Relaxed surfaces of Li2PbSe3 (Cmc21)

Miller indices refer to the conventional cell with roughly a = 12.6 Å, b = 7.3 Å, c = 6.8 Å. A slab's termination, or an adsorbate's site, needn't be the most stable one. Unless it was free, the lattice is the bulk crystal's, which may come from another functional.

A (201) slab (12 Li, 6 Pb and 18 Se atoms), relaxed in r2SCAN+rVV10 with the first 14 atoms held:
36
Lattice="7.2337 0 0 -3.6169 9.3417 0 0 0 28.1992" pbc="T T F"
Pb 2.291 5.783 11.68
Se -1.185 9.214 11.865
Li 4.785 0.524 12.51
Se 1.185 3.723 12.756
Li -1.168 4.419 13.352
Se 2.341 7.789 13.525
Pb -2.291 8.312 14.007
Se 4.802 2.402 14.192
Li 2.449 3.054 14.837
Se -1.185 6.252 15.084
Li 1.168 6.949 15.68
Se 1.276 0.977 15.853
Pb 5.908 1.5 16.335
Se 2.432 4.931 16.519
Se -1.145 4.252 7.366
Se -1.416 6.56 7.49
Li 1.202 4.673 8.441
Se 0.598 7.213 8.587
Se 2.493 2.554 8.854
Li 3.926 0.369 9.043
Pb 4.882 3.305 9.645
Se 6.036 1.062 10.263
Li -1.243 7.266 10.277
Li 1.156 1.937 11.036
Se 5.077 5.284 11.35
Li 4.837 5.583 17.164
Se 1.098 8.887 17.584
Li 2.225 0.01 18.016
Se -1.258 3.441 18.259
Pb 1.473 3.873 18.712
Li 2.479 7.099 18.665
Se -2.344 7.306 19.035
Li 4.612 1.462 19.326
Se 2.205 1.725 19.885
Se 1.228 5.821 20.474
Pb -1.544 5.41 20.649
